Relaxed structures: Fm-3m RbBr(100) on I4/mmm Ca2ZnN2(001)

1 cell of RbBr(100) on 2 of Ca2ZnN2(001), with [01-1] along [1-10]; the film is strained by +3.9% and +3.9% in the plane and −0.7% along its normal. The learned potential PET-MAD placed the film on the substrate, for up to three pairs of terminations. DFT then relaxed up to 6 Å on each side of the interface, with the rest of the substrate held and the rest of the film rigid, and the same atoms of each slab alone.

The interface (6 Br, 16 Ca, 16 N, 6 Rb and 8 Zn atoms), relaxed in r2SCAN+rVV10:
52
Lattice="3.5633 3.5633 0 -3.5633 3.5633 0 0 0 57.6" pbc="T T F"
Ca 0.001 0.002 7.272
Ca 0.001 3.565 7.272
N -1.784 1.784 7.514
N 1.78 1.784 7.514
Zn -1.78 1.784 9.341
Zn 1.783 1.784 9.341
N -1.779 1.78 11.161
N -1.779 5.343 11.161
Ca -3.563 3.562 11.363
Ca 0 3.562 11.363
Ca -1.782 1.782 13.53
Ca 1.782 1.782 13.53
N 0 0 13.743
N 0 3.563 13.743
Zn 0 0 15.569
Zn 0 3.563 15.569
N 0 0 17.395
N 0 3.563 17.395
Ca -1.782 1.782 17.608
Ca 1.782 1.782 17.608
Ca 0 0 19.795
Ca 0 3.563 19.795
N -1.782 1.782 20.008
N 1.782 1.782 20.008
Zn -1.782 1.782 21.834
Zn 1.782 1.782 21.834
N -1.782 1.782 23.66
N 1.782 1.782 23.66
Ca 0 0 23.873
Ca 0 3.563 23.873
Ca -1.777 1.782 26.041
Ca -1.782 5.341 26.06
N 0.001 7.123 26.212
N 0.003 3.562 26.315
Zn -0.008 7.103 28.031
Zn 0.03 3.581 28.142
N 0.009 7.11 29.84
Ca -1.734 1.805 30.015
N 0.039 3.578 29.985
Ca -1.799 5.306 30.22
Rb 0.819 4.381 33.243
Br -2.59 4.535 33.249
Br 0.925 4.486 36.635
Rb -2.64 4.483 36.652
Br -2.628 4.488 40.049
Rb 0.935 4.488 40.049
Rb -2.628 4.488 43.452
Br 0.935 4.488 43.452
Br -2.636 4.485 46.865
Rb 0.947 4.496 46.871
Rb -2.628 4.487 50.259
Br 0.934 4.485 50.264

The strained slab of Fm-3m RbBr(100) alone (6 Br and 6 Rb atoms), relaxed in r2SCAN+rVV10:
12
Lattice="3.5633 3.5633 0 -3.5633 3.5633 0 0 0 30.24" pbc="T T F"
Br -2.652 4.465 6.599
Rb 0.914 4.46 6.607
Rb -2.618 4.485 9.99
Br 0.941 4.488 10.003
Br -2.618 4.486 13.427
Rb 0.945 4.486 13.427
Rb -2.618 4.486 16.83
Br 0.945 4.486 16.83
Br -2.625 4.484 20.242
Rb 0.957 4.494 20.249
Rb -2.617 4.485 23.637
Br 0.945 4.483 23.642
